Relaxed surfaces of IrB2 (P63/mmc)

Miller indices refer to the conventional cell with roughly a = 3.1 Å, c = 7.1 Å. A slab's termination, or an adsorbate's site, needn't be the most stable one. Unless it was free, the lattice is the bulk crystal's, which may come from another functional.

A (10-10) slab (16 B and 8 Ir atoms), relaxed in r2SCAN:
24
Lattice="3.0604 0 0 0 7.0227 0 0 0 23.1546" pbc="T T F"
B 1.53 3.863 7.361
B 1.53 6.671 7.361
Ir 1.53 1.756 7.459
B 0 0.324 7.898
B 0 3.187 7.898
Ir 0 5.267 7.954
Ir 0 1.756 9.848
B 0 3.995 9.8
B 0 6.539 9.8
B 1.53 0.362 10.619
B 1.53 3.149 10.619
Ir 1.53 5.267 10.875
Ir 1.53 1.756 12.28
B 1.53 3.874 12.536
B 1.53 6.66 12.536
Ir 0 5.267 13.307
B 0 0.483 13.355
B 0 3.028 13.355
Ir 0 1.756 15.2
B 0 3.836 15.257
B 0 6.698 15.257
Ir 1.53 5.267 15.695
B 1.53 0.352 15.793
B 1.53 3.16 15.793

A (10-10) slab with S added as an adsorbate (32 B, 16 Ir and 1 S atoms), relaxed in r2SCAN with the first 24 atoms held:
49
Lattice="6.1208 0 0 0 7.0227 0 0 0 23.1546" pbc="T T F"
B 1.53 3.863 6.111
B 4.591 3.863 6.111
B 1.53 6.671 6.111
B 4.591 6.671 6.111
Ir 1.53 1.756 6.209
Ir 4.591 1.756 6.209
B 0 0.324 6.648
B 3.06 0.324 6.648
B 0 3.187 6.648
B 3.06 3.187 6.648
Ir 0 5.267 6.704
Ir 3.06 5.267 6.704
B 0 3.995 8.55
B 3.06 3.995 8.55
B 0 6.539 8.55
B 3.06 6.539 8.55
Ir 0 1.756 8.598
Ir 3.06 1.756 8.598
B 1.53 0.362 9.369
B 4.591 0.362 9.369
B 1.53 3.149 9.369
B 4.591 3.149 9.369
Ir 1.53 5.267 9.625
Ir 4.591 5.267 9.625
Ir 1.53 1.756 11.037
Ir 4.591 1.756 11.013
B 1.53 3.861 11.262
B 4.591 3.879 11.298
B 1.53 6.672 11.273
B 4.591 6.654 11.302
B 3.065 0.505 12.135
B 6.116 0.505 12.135
B 3.068 3 12.14
B 6.113 3 12.14
Ir 0.046 5.263 12.066
Ir 3.015 5.263 12.066
B 0.02 3.81 13.879
B 3.04 3.81 13.879
Ir 0.142 1.729 14.024
Ir 2.918 1.729 14.024
B 0.014 6.663 13.963
B 3.047 6.663 13.963
B 4.591 3.108 14.445
Ir 4.591 5.26 14.354
B 4.591 0.412 14.472
Ir 1.53 5.253 14.566
B 1.53 0.296 14.729
B 1.53 3.112 15.03
S 1.53 4.002 16.571

A (10-10) slab with S added as an adsorbate (32 B, 16 Ir and 1 S atoms), relaxed in r2SCAN with the first 24 atoms held:
49
Lattice="6.1208 0 0 0 7.0227 0 0 0 23.1546" pbc="T T F"
B 1.53 3.863 6.111
B 4.591 3.863 6.111
B 1.53 6.671 6.111
B 4.591 6.671 6.111
Ir 1.53 1.756 6.209
Ir 4.591 1.756 6.209
B 0 0.324 6.648
B 3.06 0.324 6.648
B 0 3.187 6.648
B 3.06 3.187 6.648
Ir 0 5.267 6.704
Ir 3.06 5.267 6.704
B 0 3.995 8.55
B 3.06 3.995 8.55
B 0 6.539 8.55
B 3.06 6.539 8.55
Ir 0 1.756 8.598
Ir 3.06 1.756 8.598
B 1.53 0.362 9.369
B 4.591 0.362 9.369
B 1.53 3.149 9.369
B 4.591 3.149 9.369
Ir 1.53 5.267 9.625
Ir 4.591 5.267 9.625
Ir 4.571 1.756 11.027
Ir 1.545 1.756 11.061
B 1.529 3.885 11.284
B 4.596 3.882 11.292
B 1.529 6.649 11.284
B 4.596 6.652 11.292
B 3.066 0.46 12.08
B 6.111 0.508 12.116
B 6.111 3.004 12.116
B 3.066 3.052 12.08
Ir 0.02 5.267 12.114
Ir 3.046 5.267 12.111
Ir 3.004 1.756 13.864
Ir 0.123 1.756 13.95
B 0.039 3.892 13.956
B 3.03 3.87 14.008
B 0.039 6.642 13.956
B 3.03 6.664 14.008
B 4.594 0.375 14.415
B 4.594 3.137 14.415
Ir 4.592 5.267 14.477
Ir 1.529 5.267 14.648
B 1.578 0.398 14.905
B 1.578 3.114 14.905
S 1.085 1.756 16.206

A (10-10) slab (32 B and 16 Ir atoms), relaxed in r2SCAN with the first 24 atoms held:
48
Lattice="6.1208 0 0 0 7.0227 0 0 0 23.1546" pbc="T T F"
B 1.53 3.863 6.111
B 4.591 3.863 6.111
B 1.53 6.671 6.111
B 4.591 6.671 6.111
Ir 1.53 1.756 6.209
Ir 4.591 1.756 6.209
B 0 0.324 6.648
B 3.06 0.324 6.648
B 0 3.187 6.648
B 3.06 3.187 6.648
Ir 0 5.267 6.704
Ir 3.06 5.267 6.704
B 0 3.995 8.55
B 3.06 3.995 8.55
B 0 6.539 8.55
B 3.06 6.539 8.55
Ir 0 1.756 8.598
Ir 3.06 1.756 8.598
B 1.53 0.362 9.369
B 4.591 0.362 9.369
B 1.53 3.149 9.369
B 4.591 3.149 9.369
Ir 1.53 5.267 9.625
Ir 4.591 5.267 9.625
Ir 1.53 1.756 11.041
Ir 4.591 1.756 11.033
B 1.53 3.876 11.284
B 4.591 3.875 11.287
B 1.53 6.659 11.283
B 4.591 6.66 11.286
B 3.064 0.484 12.105
B 6.118 0.484 12.105
B 3.064 3.026 12.104
B 6.117 3.026 12.104
Ir 0.004 5.266 12.062
Ir 3.057 5.266 12.062
Ir 0.042 1.756 13.948
Ir 3.018 1.756 13.948
B 0.002 3.837 14.021
B 3.059 3.837 14.021
B 0.002 6.697 14.009
B 3.059 6.697 14.009
Ir 4.591 5.268 14.441
B 4.591 0.371 14.5
B 4.591 3.143 14.5
Ir 1.53 5.268 14.466
B 1.53 0.334 14.58
B 1.53 3.179 14.581
